Relaxed point defects in Ge3Cu2Zn2I12 (C2/m)

Each is one defect in a periodic cell, named by the atoms that it adds and removes. Nearby atoms may have rearranged, and its site needn't be the most stable one. Unless it was free, the lattice is the bulk crystal's, which may come from another functional.

Ga in place of one Ge atom (Cu10GaGe14I60Zn10, charge -1), relaxed in r2SCAN+rVV10:
95
Lattice="7.0329 -10.5108 0.0261 7.0329 10.5108 0.0261 -3.7469 0 21.7806" pbc="T T T"
Ge 7.036 -6.359 0.025
Ga 14.06 0.004 0.051
I 5.11 -4.167 0.965
I 12.065 -2.222 1.021
I 5.077 0.002 0.959
I 12.073 2.225 1.02
I 5.11 4.173 0.961
I 8.314 -6.311 2.714
I 8.312 -2.092 2.714
I 8.311 2.098 2.714
I 8.313 6.32 2.719
I 1.275 0.002 2.845
Ge 6.343 -8.427 3.573
Ge 6.329 -4.215 3.617
Ge 6.349 0.003 3.601
Ge 6.329 4.219 3.616
Ge 6.345 8.433 3.57
I 11.427 -0.003 4.434
I 4.402 -6.269 4.462
I 4.428 -2.105 4.452
I 4.43 2.108 4.453
I 4.404 6.273 4.459
I 7.842 -4.204 6.345
I 0.815 -2.108 6.336
I 7.845 0.001 6.333
I 0.816 2.111 6.338
I 7.842 4.205 6.345
Cu 3.403 -6.292 6.815
Cu 3.402 -2.101 6.804
Cu 10.442 0 6.803
Cu 3.404 2.101 6.805
Cu 3.404 6.293 6.811
I 3.9 -4.196 8.233
I 10.94 -2.097 8.226
I 3.911 0 8.222
I 10.938 2.097 8.227
I 3.9 4.198 8.232
Zn 6.498 0 8.547
Zn 6.496 -8.406 8.564
Zn 6.493 -4.204 8.556
Zn 6.493 4.205 8.556
Zn 6.497 8.406 8.563
I 7.128 -6.301 10.022
I 7.144 -2.097 10.003
I 0.091 0 9.998
I 7.143 2.098 10.002
I 7.127 6.301 10.021
I 3.19 -6.302 11.809
I 3.178 -2.097 11.824
I 10.23 0.001 11.829
I 3.178 2.097 11.824
I 3.191 6.301 11.808
Zn 3.824 -8.406 13.265
Zn 3.827 -4.204 13.271
Zn 3.823 0 13.28
Zn 3.828 4.204 13.271
Zn 3.823 8.406 13.265
I 6.421 -4.198 13.594
I -0.619 -2.095 13.604
I 6.412 0.001 13.602
I -0.619 2.098 13.602
I 6.422 4.198 13.597
Cu 6.915 -6.29 15.016
Cu 6.919 -2.101 15.019
Cu -0.123 0.001 15.028
Cu 6.919 2.101 15.022
Cu 6.916 6.293 15.017
I 2.479 -4.205 15.481
I 9.505 -2.11 15.494
I 2.476 0.001 15.495
I 9.507 2.11 15.493
I 2.478 4.204 15.481
I 5.918 -6.266 17.372
I 5.898 -2.109 17.374
I -1.107 0.003 17.397
I 5.897 2.109 17.376
I 5.917 6.27 17.371
Ge 3.994 -4.219 18.213
Ge 3.975 -0.001 18.225
Ge 3.995 4.218 18.212
Ge 3.977 -8.431 18.258
Ge 3.982 8.433 18.26
I 9.045 0.003 18.978
I 2.012 -6.32 19.115
I 2.018 -2.099 19.116
I 2.014 2.102 19.114
I 2.012 6.317 19.111
I -1.75 -2.211 20.812
I -1.747 2.224 20.809
I 5.221 -4.172 20.866
I 5.243 0.002 20.87
I 5.22 4.173 20.865
Ge 3.289 -2.106 21.803
Ge 3.289 2.109 21.803
Ge 3.289 6.366 21.804

Ga in place of one Ge atom (Cu10GaGe14I60Zn10, charge +1), relaxed in r2SCAN+rVV10:
95
Lattice="7.0329 -10.5108 0.0261 7.0329 10.5108 0.0261 -3.7469 0 21.7806" pbc="T T T"
I 5.099 -4.2 0.948
I 5.099 4.203 0.944
I 12.117 -2.1 0.965
I 12.121 2.102 0.961
I 5.103 -0.001 1.069
I 8.333 -6.289 2.736
I 1.284 -0.001 2.699
I 8.332 6.289 2.74
I 8.218 -1.948 2.839
I 8.213 1.941 2.835
Ge 6.356 -8.416 3.597
Ge 6.364 -4.28 3.623
Ga 6.35 0.005 3.591
Ge 6.372 4.279 3.623
Ge 6.351 8.423 3.598
I 4.401 -6.285 4.402
I 11.467 0.001 4.427
I 4.408 6.288 4.408
I 4.542 -1.964 4.465
I 4.542 1.969 4.47
I 7.843 -4.229 6.314
I 0.82 -2.102 6.279
I 7.778 -0.008 6.266
I 0.826 2.092 6.285
I 7.842 4.212 6.319
Cu 3.408 -6.302 6.777
Cu 3.399 -2.036 6.785
Cu 10.396 -0.003 6.762
Cu 3.408 2.03 6.789
Cu 3.406 6.3 6.781
I 3.901 -4.182 8.164
I 10.927 -2.096 8.193
I 10.926 2.091 8.192
I 3.899 4.179 8.166
I 3.893 -0.005 8.296
Zn 6.495 -8.417 8.539
Zn 6.495 -4.208 8.545
Zn 6.493 4.205 8.549
Zn 6.495 8.41 8.537
Zn 6.493 -0.006 8.551
I 7.11 -6.312 9.998
I 7.16 -2.104 9.981
I 0.081 -0.006 9.974
I 7.157 2.096 9.976
I 7.106 6.31 9.998
I 3.173 -6.302 11.838
I 3.17 -2.105 11.849
I 3.172 2.105 11.849
I 3.179 6.303 11.837
I 10.211 0.001 11.862
Zn 3.82 -8.407 13.283
Zn 3.824 -4.206 13.288
Zn 3.819 0 13.29
Zn 3.825 4.206 13.287
Zn 3.819 8.408 13.282
I 6.422 -4.203 13.625
I -0.616 -2.1 13.609
I 6.414 -0.001 13.626
I -0.617 2.1 13.612
I 6.423 4.204 13.624
Cu 6.912 -6.301 15.041
Cu 6.913 -2.101 15.038
Cu -0.12 -0.001 15.021
Cu 6.914 2.1 15.037
Cu 6.914 6.304 15.04
I 2.482 -4.204 15.527
I 9.509 -2.105 15.544
I 2.477 0.001 15.526
I 9.509 2.103 15.544
I 2.481 4.203 15.525
I 5.906 -6.289 17.408
I 5.892 -2.099 17.396
I -1.125 0.004 17.386
I 5.893 2.104 17.397
I 5.899 6.295 17.404
Ge 3.966 -8.413 18.191
Ge 3.97 -4.207 18.186
Ge 3.982 0 18.19
Ge 3.971 4.217 18.186
Ge 3.967 8.422 18.189
I 1.999 -6.304 19.117
I 9.028 0.002 19.13
I 1.996 6.313 19.119
I 1.982 -2.094 19.16
I 1.985 2.092 19.171
I 5.222 -4.185 20.916
I -1.814 -2.094 20.871
I 5.228 0.007 20.885
I -1.81 2.1 20.87
I 5.22 4.19 20.913
Ge 3.278 -2.11 21.744
Ge 3.279 2.118 21.748
Ge 3.273 -6.312 21.775
Ge 10.314 0.003 21.803
Ge 3.274 6.315 21.775

Ga in place of one Ge atom (Cu20GaGe29I120Zn20, atomic moments summing to 0.7 μB), relaxed in r2SCAN+rVV10:
190
Lattice="14.0658 8.4087 0.0522 -14.0658 12.613 -0.0522 -3.7469 8.4087 21.7806" pbc="T T T"
Ga 0.002 0.002 0.001
Ge 0.001 4.198 0.001
Ge -7.033 6.307 -0.026
Ge 7.033 6.306 0.026
Ge -0.002 8.41 0.001
Ge -7.032 10.506 -0.027
Ge 7.032 10.517 0.028
Ge 0.004 12.619 0
Ge -7.032 14.717 -0.025
Ge 0.003 16.83 0.001
I -1.928 2.093 0.917
I 5.097 4.206 0.947
I -1.933 6.305 0.922
I -8.971 8.404 0.899
I 5.1 8.415 0.948
I -1.932 10.516 0.921
I -8.962 12.611 0.896
I 5.094 12.62 0.949
I -1.93 14.722 0.923
I -1.926 18.939 0.915
I -12.79 12.616 2.591
I 1.284 4.209 2.685
I -5.754 6.304 2.66
I 8.316 6.304 2.711
I 1.282 8.407 2.686
I -5.748 10.507 2.657
I 8.314 10.51 2.712
I 1.284 12.611 2.686
I -5.748 14.711 2.661
I 1.279 16.816 2.687
Ge -0.69 2.105 3.586
Ge -0.684 6.303 3.594
Ge -7.722 8.409 3.571
Ge 6.348 8.409 3.621
Ge -0.685 10.51 3.593
Ge -7.715 12.609 3.569
Ge 6.347 12.613 3.619
Ge -0.683 14.719 3.593
Ge -7.717 16.815 3.568
Ge -0.689 18.925 3.584
I -2.624 4.203 4.404
I 4.417 6.305 4.434
I -2.618 8.409 4.404
I -9.655 10.512 4.382
I 4.414 10.513 4.434
I -2.615 12.614 4.404
I -9.651 14.713 4.378
I 4.414 14.71 4.437
I -2.618 16.825 4.399
I -2.619 21.022 4.409
I -13.251 14.714 6.247
I 0.813 6.311 6.302
I -6.219 8.409 6.275
I 7.846 8.405 6.326
I 0.814 10.505 6.3
I -6.219 12.614 6.275
I 7.844 12.615 6.327
I 0.813 14.708 6.301
I -6.217 16.811 6.272
I 0.812 18.923 6.299
Cu -10.655 14.713 6.742
Cu 3.411 6.299 6.797
Cu -3.62 8.407 6.767
Cu 3.41 10.504 6.797
Cu -3.62 12.608 6.767
Cu 10.443 12.606 6.819
Cu 3.409 14.708 6.799
Cu -3.618 16.817 6.763
Cu 3.406 18.913 6.796
Cu -3.622 21.018 6.769
I -3.129 6.303 8.182
I 3.911 8.404 8.212
I -3.121 10.508 8.188
I -10.161 12.61 8.158
I 3.907 12.606 8.214
I -3.122 14.714 8.182
I -10.153 16.813 8.165
I 3.908 16.812 8.212
I -3.127 18.916 8.189
I -3.124 23.12 8.189
Zn -0.533 6.301 8.526
Zn -0.527 10.505 8.526
Zn -7.566 12.608 8.499
Zn -0.529 14.709 8.526
Zn -7.559 16.81 8.499
Zn -0.532 18.914 8.523
Zn -0.529 23.115 8.524
Zn 6.505 8.402 8.552
Zn 6.501 12.606 8.552
Zn 6.502 16.811 8.552
I -13.96 16.814 9.924
I 0.11 8.405 9.977
I -6.925 10.508 9.95
I 7.142 10.507 10.002
I 0.107 12.61 9.979
I -6.922 14.711 9.951
I 7.134 14.71 10.006
I 0.11 16.815 9.973
I -6.924 18.916 9.952
I 0.103 21.016 9.981
I -3.85 8.417 11.8
I 3.179 10.516 11.827
I -3.855 12.619 11.807
I -10.882 14.721 11.775
I 3.174 14.72 11.83
I -3.855 16.822 11.802
I -10.889 18.926 11.779
I 3.18 18.923 11.831
I -3.857 21.028 11.806
I 10.214 12.619 11.857
Zn -10.249 12.62 13.229
Zn -10.249 16.825 13.23
Zn -10.251 21.03 13.23
Zn -3.219 6.318 13.257
Zn -3.216 10.519 13.259
Zn 3.812 12.62 13.282
Zn -3.218 14.724 13.257
Zn 3.819 16.823 13.282
Zn -3.221 18.927 13.256
Zn -3.215 23.132 13.257
I -0.623 6.314 13.593
I -0.62 10.519 13.591
I -7.654 12.62 13.569
I 6.406 12.62 13.616
I -0.624 14.721 13.598
I -7.654 16.825 13.566
I 6.415 16.822 13.623
I -0.626 18.926 13.592
I -7.657 21.029 13.569
I -0.619 23.131 13.599
Cu -0.124 8.418 15.011
Cu -7.151 10.519 14.985
Cu -0.127 12.619 15.016
Cu -7.155 14.725 14.982
Cu 6.91 14.719 15.039
Cu -14.192 16.829 14.963
Cu -0.124 16.827 15.013
Cu -7.157 18.928 14.984
Cu -0.126 21.027 15.013
Cu -7.156 23.134 14.985
I -4.559 10.508 15.483
I 2.471 12.62 15.509
I -4.56 14.722 15.482
I 9.505 14.72 15.534
I -11.592 16.817 15.455
I 2.475 16.818 15.507
I -4.561 18.927 15.482
I -11.592 21.027 15.455
I 2.473 21.022 15.506
I -4.558 23.124 15.482
I -8.161 14.721 17.344
I -8.161 18.92 17.346
I -8.162 23.127 17.349
I -1.126 8.415 17.372
I -1.128 12.613 17.38
I 5.905 14.718 17.403
I -1.129 16.821 17.377
I 5.909 18.92 17.399
I -1.13 21.024 17.377
I -1.124 25.232 17.379
Ge -3.057 10.512 18.196
Ge 3.971 12.616 18.214
Ge -3.063 14.718 18.189
Ge -10.093 16.819 18.161
Ge 3.969 16.823 18.213
Ge -3.062 18.923 18.188
Ge -10.094 21.024 18.16
Ge 3.976 21.024 18.211
Ge -3.062 23.132 18.188
Ge -3.056 27.333 18.197
I -5.024 12.62 19.095
I 2.003 14.721 19.121
I -5.03 16.824 19.098
I -12.057 18.923 19.068
I 2.003 18.926 19.124
I -5.028 21.027 19.097
I -12.063 23.129 19.071
I 2.007 23.127 19.122
I -5.028 25.228 19.098
I 9.044 16.821 19.193
I -8.841 16.812 20.832
I -8.846 21.016 20.833
I -8.843 25.226 20.834
I -1.82 10.495 20.866
I -1.815 14.715 20.859
I 5.216 16.822 20.886
I -1.813 18.92 20.86
I 5.225 21.028 20.882
I -1.811 23.13 20.858
I -1.816 27.34 20.864
